Relaxed point defects in ZnAgInTe3 (I-42d)

Each is one defect in a periodic cell, named by the atoms that it adds and removes. Nearby atoms may have rearranged, and its site needn't be the most stable one. Unless it was free, the lattice is the bulk crystal's, which may come from another functional.

In in place of one Ag atom (Ag15In17Te48Zn16, charge +2), loosely relaxed in r2SCAN:
96
Lattice="0 12.7199 0 12.7199 6.36 0 3.18 -3.18 -19.0754" pbc="T T T"
Te 14.323 4.785 -17.655
Te 4.749 7.941 -17.66
Te 4.751 1.573 -17.628
Te 11.125 1.586 -17.626
Te 7.957 4.762 -17.63
Te 11.114 7.961 -17.63
Te 7.953 11.135 -17.624
Te 14.324 11.145 -17.625
Ag 3.13 0.018 -16.028
In 6.358 3.165 -15.965
In 12.681 3.253 -16.001
Ag 3.234 6.338 -16.036
Ag 9.542 6.356 -16.033
In 6.4 9.459 -16.003
In 12.719 9.548 -15.964
Ag 9.539 12.72 -16.022
Te 8.003 1.569 -14.317
Te 4.699 4.748 -14.317
Te 11.033 4.751 -14.305
Te 8.051 7.961 -14.306
Te 14.382 7.969 -14.315
Te 4.732 11.15 -14.324
Te 11.079 11.147 -14.322
Te 14.353 14.281 -14.323
In 6.412 6.306 -12.762
In 12.669 6.409 -12.761
Ag 3.183 3.177 -12.61
Ag 9.494 3.17 -12.607
In 3.183 9.539 -12.637
Ag 9.587 9.548 -12.609
In 12.677 12.668 -12.603
In 6.405 12.764 -12.603
Te 4.765 1.615 -10.977
Te 7.949 4.786 -10.98
Te 14.301 4.792 -10.992
Te 4.783 7.926 -10.992
Te 11.136 7.936 -10.979
Te 7.989 11.121 -10.99
Te 14.322 11.102 -10.978
Te 11.095 14.315 -10.991
Zn 3.245 0.036 -9.49
Zn 6.372 3.188 -9.505
Zn 3.111 6.325 -9.488
Zn 9.537 6.365 -9.524
Zn 12.72 9.527 -9.504
Zn 6.403 9.603 -9.489
Zn 9.539 12.721 -9.501
Zn 12.677 15.831 -9.488
Te 1.6 1.567 -8.077
Te 4.762 4.788 -8.084
Te 11.13 4.773 -8.088
Te 1.592 7.949 -8.061
Te 7.948 7.95 -8.081
Te 4.767 11.131 -8.062
Te 11.125 11.127 -8.076
Te 7.957 14.313 -8.072
Ag 6.36 6.363 -6.463
Ag 12.713 6.356 -6.459
Ag 6.365 12.732 -6.46
Ag 12.709 12.713 -6.459
In 3.18 3.184 -6.37
In 9.546 3.184 -6.363
In 9.533 9.55 -6.362
In 3.181 9.543 -6.341
Te 4.773 1.523 -4.768
Te 1.587 4.843 -4.768
Te 7.949 4.846 -4.767
Te 4.777 7.871 -4.759
Te 11.128 7.881 -4.771
Te 1.58 11.204 -4.758
Te 7.943 11.208 -4.76
Te 11.133 14.238 -4.765
In 12.713 9.545 -3.152
In 6.364 3.182 -3.147
Ag 3.186 6.348 -3.068
Ag 9.542 6.363 -3.073
In 6.363 9.541 -3.142
Ag 3.184 12.721 -3.075
Ag 9.537 12.728 -3.07
In 12.721 15.89 -3.143
Te 1.583 1.581 -1.468
Te 1.589 7.931 -1.459
Te 7.952 7.942 -1.458
Te 4.769 11.137 -1.46
Te 11.129 11.146 -1.462
Te 7.946 14.305 -1.454
Te 11.13 17.493 -1.465
Te 4.774 4.769 -1.449
Zn 3.168 3.173 -0.024
Zn 6.359 6.363 -0.02
Zn 12.71 6.365 -0.041
Zn 3.19 9.522 -0.031
Zn 9.523 9.564 -0.029
Zn 6.352 12.724 -0.022
Zn 12.716 12.721 -0.013
Zn 9.544 15.898 -0.022

In in place of one Ag atom (Ag15In17Te48Zn16, charge +1, atomic moments summing to 0.6 μB), relaxed in r2SCAN:
96
Lattice="0 12.7199 0 12.7199 6.36 0 3.18 -3.18 -19.0754" pbc="T T T"
Te 11.095 1.587 -17.668
Te 7.974 11.131 -17.652
Te 4.76 1.592 -17.638
Te 7.955 4.774 -17.635
Te 14.313 4.773 -17.647
Te 4.755 7.95 -17.649
Te 11.123 7.954 -17.638
Te 14.322 11.132 -17.631
Ag 3.139 0.022 -16.041
In 6.357 3.181 -15.956
In 12.652 3.218 -16.011
Ag 3.211 6.35 -16.032
Ag 9.539 6.365 -16.032
In 6.411 9.496 -16.002
In 12.719 9.541 -15.956
Ag 9.539 12.723 -16.028
Te 4.831 11.233 -14.398
Te 14.245 14.227 -14.386
Te 8.048 1.619 -14.329
Te 4.693 4.76 -14.314
Te 11.048 4.774 -14.314
Te 8.025 7.947 -14.307
Te 14.38 7.961 -14.312
Te 11.031 11.104 -14.332
In 6.398 6.306 -12.72
In 12.68 6.403 -12.724
In 6.433 0.069 -12.642
Ag 3.184 3.175 -12.608
Ag 9.54 3.187 -12.601
In 3.202 9.534 -12.638
Ag 9.55 9.528 -12.6
In 12.65 12.645 -12.645
Te 4.774 1.609 -10.981
Te 7.966 4.765 -10.979
Te 11.122 7.95 -10.977
Te 7.978 11.132 -10.987
Te 14.314 11.107 -10.986
Te 11.104 14.3 -10.988
Te 14.237 4.854 -10.913
Te 4.862 7.853 -10.886
Zn 3.23 0.043 -9.488
Zn 6.37 3.185 -9.509
Zn 3.13 6.306 -9.483
Zn 9.539 6.361 -9.528
Zn 12.725 9.527 -9.508
Zn 6.425 9.579 -9.472
Zn 9.538 12.72 -9.506
Zn 12.671 15.853 -9.494
Te 1.603 1.583 -8.06
Te 4.764 4.766 -8.062
Te 11.115 4.769 -8.073
Te 1.588 7.944 -8.072
Te 7.975 7.942 -8.058
Te 4.772 11.131 -8.069
Te 11.128 11.13 -8.075
Te 7.954 14.308 -8.07
Ag 6.357 6.364 -6.465
Ag 12.712 6.355 -6.466
Ag 6.363 12.73 -6.461
Ag 12.708 12.718 -6.463
In 3.184 3.18 -6.351
In 9.532 3.189 -6.362
In 3.178 9.541 -6.363
In 9.555 9.543 -6.358
Te 4.781 1.515 -4.751
Te 1.578 4.845 -4.763
Te 7.939 4.848 -4.758
Te 4.773 7.877 -4.763
Te 11.141 7.874 -4.758
Te 1.582 11.201 -4.763
Te 7.949 11.204 -4.765
Te 11.13 14.243 -4.767
In 6.363 3.183 -3.138
Ag 3.175 6.357 -3.076
Ag 9.539 6.362 -3.071
In 6.362 9.543 -3.148
In 12.719 9.543 -3.145
Ag 3.18 12.716 -3.071
Ag 9.541 12.724 -3.075
In 12.721 15.894 -3.146
Te 1.584 1.58 -1.463
Te 4.754 4.768 -1.463
Te 1.586 7.939 -1.46
Te 7.945 7.943 -1.462
Te 4.772 11.136 -1.459
Te 11.128 11.14 -1.463
Te 7.958 14.309 -1.461
Te 11.131 17.496 -1.464
Zn 3.169 3.171 -0.018
Zn 6.336 6.365 -0.036
Zn 12.711 6.365 -0.031
Zn 3.183 9.531 -0.025
Zn 9.531 9.55 -0.026
Zn 6.37 12.722 -0.03
Zn 12.715 12.721 -0.018
Zn 9.548 15.899 -0.018

In in place of one Zn atom (Ag16In17Te48Zn15, charge -1), relaxed in r2SCAN:
96
Lattice="0 12.7199 0 12.7199 6.36 0 3.18 -3.18 -19.0754" pbc="T T T"
Zn 6.368 0.007 -19.069
Zn 12.844 12.763 -19.067
Zn 9.604 3.067 -19.036
Zn 15.836 3.305 -19.043
Te 11.203 1.528 -17.594
Te 4.769 1.589 -17.629
Te 14.227 4.842 -17.605
Te 11.098 7.997 -17.622
Te 7.961 11.136 -17.631
Te 14.341 11.079 -17.618
Te 4.56 8.158 -17.452
Te 8.155 4.541 -17.423
Ag 3.18 0.008 -16.016
Ag 3.161 6.301 -15.979
Ag 9.582 6.394 -15.974
Ag 9.544 12.711 -16.006
In 6.397 3.079 -15.862
In 12.721 3.182 -15.907
In 12.719 9.538 -15.91
In 6.331 9.617 -15.892
Te 4.727 4.743 -14.312
Te 11.077 4.774 -14.274
Te 14.376 7.94 -14.296
Te 7.988 7.962 -14.323
Te 11.057 11.124 -14.292
Te 4.683 11.184 -14.255
Te 14.365 14.288 -14.294
Te 8.039 1.509 -14.225
In 12.743 6.338 -12.657
In 6.355 6.361 -12.694
In 12.698 12.732 -12.664
Ag 3.177 3.181 -12.62
Ag 9.546 3.174 -12.603
Ag 3.173 9.527 -12.621
Ag 9.528 9.525 -12.618
In 6.358 12.698 -12.599
Te 4.73 1.596 -10.97
Te 14.331 4.747 -10.964
Te 7.952 4.774 -11.006
Te 11.118 7.941 -11.003
Te 4.766 7.953 -10.995
Te 14.314 11.129 -11.004
Te 11.111 14.314 -10.961
Te 7.965 11.087 -10.948
Zn 6.329 3.202 -9.565
Zn 3.17 6.363 -9.563
Zn 9.534 6.357 -9.555
Zn 12.728 9.523 -9.564
Zn 3.175 -0.011 -9.517
Zn 6.365 9.512 -9.505
Zn 9.528 12.715 -9.529
Zn 12.72 15.893 -9.513
Te 1.581 1.575 -8.095
Te 4.759 4.804 -8.106
Te 11.107 4.776 -8.094
Te 1.597 7.934 -8.079
Te 7.967 7.923 -8.074
Te 4.768 11.126 -8.071
Te 11.156 11.137 -8.114
Te 7.901 14.302 -8.127
Ag 12.717 6.348 -6.483
Ag 6.337 6.368 -6.466
Ag 6.357 12.722 -6.461
Ag 12.713 12.717 -6.465
In 3.179 3.189 -6.422
In 9.475 3.184 -6.439
In 3.178 9.535 -6.387
In 9.588 9.539 -6.42
Te 4.77 1.549 -4.79
Te 1.584 4.827 -4.784
Te 7.943 4.858 -4.779
Te 4.768 7.899 -4.752
Te 11.141 7.865 -4.773
Te 1.568 11.173 -4.777
Te 7.995 11.191 -4.827
Te 11.061 14.247 -4.844
In 6.375 3.182 -3.153
In 12.709 9.546 -3.156
In 6.412 9.569 -3.19
In 12.649 15.867 -3.203
Ag 3.2 6.324 -3.087
Ag 9.539 6.361 -3.064
Ag 9.533 12.724 -3.092
Ag 3.101 12.78 -3.136
Te 5.038 11.451 -1.693
Te 1.363 7.749 -1.604
Te 4.786 4.766 -1.451
Te 7.891 7.905 -1.463
Te 11.034 11.06 -1.477
Te 8.069 14.415 -1.468
Te 11.19 17.546 -1.464
Te 1.576 1.612 -1.446
In 3.25 9.582 -0.053
Zn 9.435 9.52 -0.015
Zn 12.621 12.604 -0.033
Zn 6.492 12.86 -0.03

In in place of one Zn atom (Ag36In37Te108Zn35, charge +1), relaxed in r2SCAN:
216
Lattice="19.0799 0 0 0 19.0799 0 9.54 9.54 19.0754" pbc="T T T"
In 0.001 0.003 0
Zn 3.222 3.244 0.046
Zn 9.54 3.18 0.002
Zn 0.003 6.373 0.006
Zn 6.375 6.373 0.013
Zn 12.707 6.369 -0.002
Zn 9.54 9.537 -0.001
Zn 15.853 15.843 0.037
Zn 9.54 15.894 -0.002
Zn 6.373 19.078 0.007
Te 1.584 11.133 1.449
Te 14.301 11.131 1.449
Te 14.297 17.492 1.446
Te 4.782 1.592 1.45
Te 11.137 1.587 1.457
Te 17.408 1.67 1.546
Te 1.584 4.784 1.464
Te 7.951 4.776 1.457
Te 14.292 4.789 1.462
Te 4.779 7.951 1.456
Te 11.136 7.952 1.458
Te 17.495 7.951 1.452
Te 7.949 11.129 1.457
Te 4.792 14.295 1.459
Te 11.137 14.304 1.452
Te 17.494 14.299 1.455
Te 1.674 17.412 1.542
Te 7.95 17.493 1.456
Ag 6.37 3.187 3.07
Ag 12.709 3.188 3.069
Ag 19.116 3.212 3.114
Ag 6.366 9.54 3.072
Ag 12.72 9.543 3.072
Ag 19.082 9.541 3.066
In 3.185 12.707 3.15
Ag 6.374 15.897 3.067
Ag 12.715 15.896 3.073
Ag 19.046 15.871 3.106
In 3.192 6.373 3.16
In 9.544 6.365 3.154
In 15.898 6.375 3.152
In 9.544 12.716 3.152
In 15.892 12.706 3.156
In 15.844 19.034 3.207
In 3.236 19.125 3.206
In 9.543 19.079 3.154
Te 4.846 4.77 4.768
Te 11.2 4.775 4.776
Te 17.548 4.78 4.779
Te 7.885 7.951 4.774
Te 14.238 7.955 4.775
Te 20.604 7.956 4.77
Te 4.847 11.128 4.773
Te 11.201 11.129 4.775
Te 17.561 11.126 4.77
Te 7.885 14.306 4.773
Te 14.241 14.309 4.768
Te 20.612 14.301 4.775
Te 4.861 17.478 4.782
Te 11.201 17.489 4.772
Te 17.558 17.489 4.788
Te 7.885 20.674 4.768
Te 14.222 20.685 4.783
Te 20.606 20.67 4.789
In 9.541 9.541 6.396
In 15.9 9.54 6.397
In 22.263 9.543 6.397
In 9.541 15.898 6.395
In 15.891 15.884 6.408
In 22.26 15.898 6.404
In 9.541 22.264 6.395
In 15.898 22.264 6.408
In 22.269 22.28 6.408
Ag 6.365 6.363 6.475
Ag 12.72 6.364 6.478
Ag 19.086 6.369 6.473
Ag 6.362 12.721 6.476
Ag 12.72 12.72 6.476
Ag 19.079 12.716 6.475
Ag 6.372 19.088 6.477
Ag 12.712 19.078 6.481
Ag 19.081 19.081 6.488
Te 7.943 4.769 8.087
Te 14.299 4.771 8.092
Te 20.657 4.773 8.09
Te 4.78 7.954 8.085
Te 11.138 7.955 8.089
Te 17.5 7.956 8.085
Te 7.944 11.128 8.087
Te 14.303 11.128 8.086
Te 20.663 11.127 8.087
Te 4.781 14.314 8.088
Te 11.139 14.313 8.087
Te 17.501 14.309 8.089
Te 7.947 17.488 8.086
Te 14.301 17.488 8.086
Te 20.664 17.486 8.089
Te 4.779 20.674 8.083
Te 11.136 20.677 8.087
Te 17.496 20.675 8.089
Zn 9.542 6.359 9.537
Zn 15.906 6.36 9.537
Zn 22.26 6.363 9.537
Zn 6.359 9.543 9.536
Zn 12.721 9.54 9.537
Zn 19.08 9.541 9.54
Zn 9.539 12.721 9.537
Zn 15.9 12.715 9.54
Zn 22.257 12.722 9.538
Zn 6.359 15.907 9.538
Zn 12.717 15.9 9.54
Zn 19.078 15.9 9.543
Zn 9.542 19.08 9.537
Zn 15.899 19.077 9.541
Zn 22.261 19.082 9.539
Zn 6.361 22.261 9.537
Zn 12.719 22.258 9.542
Zn 19.078 22.261 9.543
Te 7.944 7.956 10.987
Te 14.312 7.96 10.987
Te 20.667 7.957 10.99
Te 11.135 11.125 10.988
Te 17.494 11.122 10.992
Te 23.847 11.12 10.987
Te 7.946 14.322 10.989
Te 14.31 14.319 10.987
Te 20.668 14.318 10.991
Te 11.137 17.489 10.99
Te 17.493 17.484 10.991
Te 23.85 17.484 10.99
Te 7.943 20.672 10.987
Te 14.309 20.678 10.99
Te 20.667 20.677 10.988
Te 11.131 23.841 10.993
Te 17.492 23.844 10.993
Te 23.849 23.839 10.987
Ag 9.541 9.538 12.586
Ag 15.903 9.536 12.601
Ag 22.252 9.544 12.601
Ag 9.534 15.912 12.595
Ag 15.901 15.9 12.601
Ag 22.257 15.903 12.601
Ag 9.54 22.249 12.595
Ag 15.9 22.258 12.602
Ag 22.258 22.256 12.6
In 6.354 6.361 12.671
In 12.736 6.352 12.668
In 19.082 6.36 12.681
In 6.344 12.731 12.667
In 12.723 12.722 12.671
In 19.079 12.723 12.681
In 6.356 19.081 12.681
In 12.723 19.082 12.683
In 19.08 19.082 12.681
Te 11.132 8.016 14.286
Te 17.495 8.02 14.304
Te 23.841 8.012 14.298
Te 7.952 11.066 14.283
Te 14.319 11.073 14.297
Te 20.666 11.062 14.305
Te 11.143 14.399 14.292
Te 17.494 14.384 14.304
Te 23.85 14.382 14.305
Te 7.948 17.424 14.302
Te 14.315 17.422 14.301
Te 20.669 17.422 14.3
Te 11.13 20.739 14.304
Te 17.492 20.74 14.301
Te 23.846 20.737 14.302
Te 7.938 23.763 14.29
Te 14.311 23.781 14.305
Te 20.669 23.777 14.299
In 15.91 12.726 15.927
In 22.249 12.73 15.918
In 9.496 12.775 15.869
In 9.54 19.08 15.922
In 15.904 19.082 15.923
In 22.256 19.078 15.923
In 9.583 25.388 15.868
In 15.912 25.434 15.917
In 22.247 25.439 15.923
Ag 12.755 9.5 15.965
Ag 19.08 9.54 16.008
Ag 25.408 9.583 15.963
Ag 12.727 15.91 16.007
Ag 19.082 15.904 16.004
Ag 25.437 15.907 16.001
Ag 25.437 22.248 16.004
Ag 12.724 22.255 16.001
Ag 19.082 22.258 16.002
Te 11.211 11.21 17.528
Te 26.952 26.954 17.527
Te 17.487 11.123 17.623
Te 23.84 11.127 17.617
Te 14.328 14.334 17.622
Te 20.67 14.318 17.622
Te 27.034 14.326 17.627
Te 11.125 17.483 17.619
Te 17.49 17.486 17.618
Te 23.842 17.481 17.618
Te 14.313 20.675 17.618
Te 20.668 20.671 17.617
Te 27.03 20.672 17.617
Te 11.127 23.838 17.623
Te 17.487 23.839 17.619
Te 23.834 23.83 17.609
Te 14.326 27.038 17.62
Te 20.672 27.037 17.623
Zn 25.384 12.77 19.036
Zn 12.78 25.393 19.03
Zn 22.248 9.545 19.072
Zn 12.721 19.077 19.073
Zn 25.433 19.077 19.07
Zn 15.908 22.245 19.072
Zn 28.613 22.247 19.071
Zn 22.249 22.251 19.07

One Ag vacancy (Ag35In36Te108Zn36, charge -1), relaxed in r2SCAN:
215
Lattice="19.0799 0 0 0 19.0799 0 9.54 9.54 19.0754" pbc="T T T"
Zn 6.348 0.007 0.011
Zn 3.183 3.182 0.008
Zn 9.541 3.178 0.001
Zn 15.914 3.171 0.023
Zn 0.008 6.35 0.017
Zn 6.359 6.362 0.003
Zn 12.728 6.362 0.008
Zn 3.181 9.547 0.008
Zn 9.542 9.543 0.004
Zn 15.908 9.542 0.008
Zn 6.357 12.726 0.007
Zn 12.726 12.723 0.008
Zn 19.084 12.736 0.021
Zn 3.167 15.915 0.027
Zn 9.541 15.905 0.003
Zn 15.909 15.908 0.014
Zn 12.735 19.084 0.017
Zn 19.088 19.087 0.029
Te 4.76 1.584 1.47
Te 11.138 1.589 1.459
Te 17.506 1.59 1.48
Te 1.57 4.744 1.479
Te 7.942 4.77 1.457
Te 14.308 4.775 1.459
Te 4.771 7.942 1.461
Te 11.137 7.948 1.46
Te 17.497 7.94 1.463
Te 1.588 11.141 1.465
Te 7.942 11.133 1.461
Te 14.312 11.138 1.463
Te 4.773 14.307 1.46
Te 11.138 14.31 1.46
Te 17.512 14.334 1.481
Te 1.575 17.493 1.482
Te 7.94 17.493 1.458
Te 14.322 17.5 1.471
Ag 6.352 3.181 3.077
Ag 12.73 3.176 3.078
Ag 6.352 9.543 3.078
Ag 12.725 9.54 3.076
Ag 19.081 9.54 3.074
Ag 6.348 15.908 3.081
Ag 12.73 15.902 3.074
Ag 19.18 3.077 3.166
In 3.176 6.344 3.153
In 15.917 6.338 3.171
In 9.54 6.356 3.152
In 3.164 12.745 3.173
In 9.541 12.722 3.153
In 15.906 12.734 3.155
Ag 18.977 16.005 3.166
In 15.95 19.038 3.198
In 3.128 19.125 3.199
In 9.539 19.079 3.154
Te 4.81 4.746 4.785
Te 17.57 4.733 4.77
Te 11.2 4.768 4.772
Te 7.878 7.946 4.773
Te 14.247 7.944 4.771
Te 20.6 7.943 4.775
Te 4.831 11.136 4.775
Te 11.203 11.134 4.775
Te 17.562 11.134 4.775
Te 7.881 14.311 4.772
Te 14.268 14.332 4.78
Te 20.589 14.347 4.773
Te 4.819 17.491 4.767
Te 11.203 17.493 4.774
Te 7.878 20.665 4.777
Te 14.258 20.673 4.764
Te 17.655 17.667 4.93
Te 20.498 20.491 4.931
In 9.539 9.54 6.394
In 15.904 9.538 6.392
In 22.255 9.539 6.395
In 9.538 15.906 6.394
In 15.962 15.957 6.351
In 22.202 15.973 6.439
In 15.955 22.187 6.435
In 22.191 22.2 6.353
In 9.54 22.256 6.395
Ag 6.35 6.348 6.467
Ag 12.731 6.348 6.479
Ag 19.079 6.337 6.475
Ag 6.349 12.73 6.479
Ag 12.733 12.735 6.468
Ag 19.087 12.738 6.473
Ag 6.335 19.08 6.477
Ag 12.741 19.085 6.472
Te 20.539 17.617 7.965
Te 17.627 20.547 7.957
Te 14.328 4.744 8.072
Te 20.658 4.739 8.093
Te 7.938 4.761 8.089
Te 4.772 7.947 8.087
Te 17.499 7.949 8.085
Te 11.141 7.951 8.084
Te 7.939 11.13 8.086
Te 14.312 11.135 8.083
Te 20.662 11.13 8.087
Te 4.757 14.338 8.072
Te 11.142 14.32 8.085
Te 17.505 14.339 8.083
Te 7.938 17.491 8.086
Te 14.329 17.49 8.081
Te 4.749 20.674 8.088
Te 11.141 20.671 8.086
Zn 15.902 6.343 9.537
Zn 22.245 6.339 9.535
Zn 9.54 6.352 9.54
Zn 6.352 9.538 9.541
Zn 12.728 9.545 9.533
Zn 19.077 9.541 9.54
Zn 9.543 12.726 9.535
Zn 15.919 12.741 9.523
Zn 22.262 12.735 9.532
Zn 6.345 15.904 9.537
Zn 12.741 15.919 9.522
Zn 19.137 15.967 9.476
Zn 22.193 19.032 9.488
Zn 9.541 19.078 9.539
Zn 15.971 19.128 9.475
Zn 6.338 22.244 9.53
Zn 19.023 22.189 9.485
Zn 12.737 22.258 9.533
Te 20.661 7.949 10.992
Te 7.944 7.952 10.991
Te 14.308 7.952 10.987
Te 11.135 11.124 10.989
Te 17.492 11.129 10.992
Te 23.847 11.125 10.992
Te 7.943 14.321 10.988
Te 14.31 14.32 10.987
Te 20.666 14.336 10.971
Te 11.14 17.482 10.99
Te 17.497 17.48 10.978
Te 23.83 17.483 10.977
Te 7.939 20.673 10.99
Te 14.33 20.672 10.969
Te 20.66 20.675 10.985
Te 11.137 23.834 10.988
Te 17.492 23.819 10.975
Te 23.846 23.835 10.995
Ag 9.539 9.538 12.601
Ag 15.9 9.538 12.602
Ag 22.251 9.536 12.604
Ag 9.538 15.904 12.602
Ag 15.904 15.909 12.598
Ag 22.255 15.898 12.606
Ag 22.247 22.246 12.604
Ag 9.536 22.253 12.603
Ag 15.898 22.255 12.605
In 19.069 6.34 12.671
In 6.353 6.353 12.681
In 12.719 6.357 12.68
In 6.359 12.722 12.681
In 12.724 12.725 12.679
In 19.087 12.739 12.668
In 6.341 19.074 12.669
In 12.737 19.087 12.667
In 19.075 19.076 12.663
Te 11.128 8.014 14.304
Te 17.489 8.007 14.303
Te 23.847 8.015 14.305
Te 7.951 11.064 14.302
Te 14.31 11.064 14.303
Te 20.665 11.072 14.301
Te 11.127 14.375 14.305
Te 17.489 14.381 14.304
Te 23.85 14.377 14.308
Te 7.944 17.428 14.302
Te 14.31 17.425 14.305
Te 20.665 17.425 14.305
Te 11.136 20.731 14.302
Te 17.493 20.732 14.306
Te 23.847 20.734 14.307
Te 7.951 23.784 14.305
Te 14.31 23.781 14.305
Te 20.669 23.78 14.307
In 9.541 12.717 15.934
In 15.9 12.722 15.927
In 22.263 12.717 15.932
In 9.538 19.081 15.931
In 15.9 19.084 15.928
In 22.256 19.076 15.928
In 9.534 25.444 15.936
In 15.891 25.443 15.933
In 22.258 25.439 15.932
Ag 12.72 9.539 16.004
Ag 19.079 9.538 16.003
Ag 25.441 9.538 16.004
Ag 12.717 15.902 16.004
Ag 19.082 15.899 16.008
Ag 25.445 15.897 16.01
Ag 12.715 22.264 16.008
Ag 19.077 22.258 16.008
Ag 25.44 22.257 16.006
Te 11.131 11.122 17.623
Te 17.482 11.12 17.623
Te 23.854 11.126 17.626
Te 14.312 14.32 17.622
Te 20.677 14.318 17.626
Te 27.035 14.316 17.628
Te 11.127 17.483 17.629
Te 17.487 17.485 17.624
Te 23.851 17.486 17.624
Te 14.312 20.68 17.624
Te 20.676 20.679 17.627
Te 27.04 20.686 17.632
Te 11.13 23.85 17.627
Te 17.486 23.846 17.623
Te 23.853 23.847 17.627
Te 14.308 27.038 17.628
Te 20.681 27.045 17.629
Te 27.038 27.048 17.628
